Relaxed surfaces of Zr4N (Cmce)

Miller indices refer to the conventional cell with roughly a = 6.5 Å, b = 11.5 Å, c = 5.3 Å. A slab's termination, or an adsorbate's site, needn't be the most stable one. Unless it was free, the lattice is the bulk crystal's, which may come from another functional.

A (010) slab with H added as an adsorbate (HN8Zr32), relaxed in r2SCAN with the first 20 atoms held:
41
Lattice="5.2595 6.465 0 -5.2595 6.465 0 0 0 24.5734" pbc="T T F"
Zr 1.427 3.233 6.34
Zr -4.057 6.465 6.34
Zr 1.202 6.465 6.34
Zr 1.427 9.698 6.34
Zr -1.315 1.616 7.358
Zr -1.315 4.849 7.358
Zr 3.945 4.849 7.358
Zr -1.315 8.081 7.358
N 2.617 3.233 8.146
N -5.246 6.465 8.146
N 0.013 6.465 8.146
N 2.617 9.698 8.146
Zr 1.315 1.616 9.01
Zr -3.945 4.849 9.01
Zr 1.315 4.849 9.01
Zr 1.315 8.081 9.01
Zr -1.428 3.233 10.078
Zr -1.201 6.465 10.078
Zr 4.058 6.465 10.078
Zr -1.428 9.698 10.078
Zr 1.203 3.239 11.989
Zr -3.831 6.469 11.986
Zr 1.429 6.477 12.009
Zr 1.197 9.702 11.991
Zr 3.938 4.854 13.045
Zr -1.308 1.631 13.078
Zr -1.312 4.852 13.053
Zr -1.301 8.079 13.057
N -0.001 3.259 13.918
N -2.618 6.466 13.918
N 2.643 6.473 13.941
N -0.025 9.695 13.935
Zr -3.929 8.098 14.688
Zr 1.321 8.087 14.717
Zr 1.309 11.315 14.695
Zr 1.334 4.841 14.766
Zr -1.179 3.255 15.741
Zr -1.439 6.452 15.727
Zr 3.872 6.478 15.722
Zr -1.274 9.757 15.707
H 2.738 4.876 16.409

A (010) slab with H added as an adsorbate (HN8Zr32), relaxed in r2SCAN with the first 20 atoms held:
41
Lattice="5.2595 6.465 0 -5.2595 6.465 0 0 0 24.5734" pbc="T T F"
Zr 1.427 3.233 6.34
Zr -4.057 6.465 6.34
Zr 1.202 6.465 6.34
Zr 1.427 9.698 6.34
Zr -1.315 1.616 7.358
Zr -1.315 4.849 7.358
Zr 3.945 4.849 7.358
Zr -1.315 8.081 7.358
N 2.617 3.233 8.146
N -5.246 6.465 8.146
N 0.013 6.465 8.146
N 2.617 9.698 8.146
Zr 1.315 1.616 9.01
Zr -3.945 4.849 9.01
Zr 1.315 4.849 9.01
Zr 1.315 8.081 9.01
Zr -1.428 3.233 10.078
Zr -1.201 6.465 10.078
Zr 4.058 6.465 10.078
Zr -1.428 9.698 10.078
Zr 1.199 3.236 11.987
Zr -3.825 6.46 11.993
Zr 1.431 6.461 11.987
Zr 1.195 9.702 11.993
Zr -1.315 1.616 13.05
Zr -1.319 4.852 13.082
Zr -1.315 8.081 13.066
Zr -1.311 11.311 13.082
N -0.014 3.235 13.918
N -2.617 6.457 13.948
N 2.643 6.463 13.918
N -0.013 9.706 13.948
Zr 1.306 1.619 14.683
Zr -3.945 4.849 14.719
Zr 1.315 4.849 14.689
Zr 1.324 8.079 14.683
Zr -1.202 3.193 15.729
Zr 3.831 6.505 15.729
Zr -1.418 6.55 15.777
Zr -1.212 9.612 15.777
H -1.315 8.081 17.112
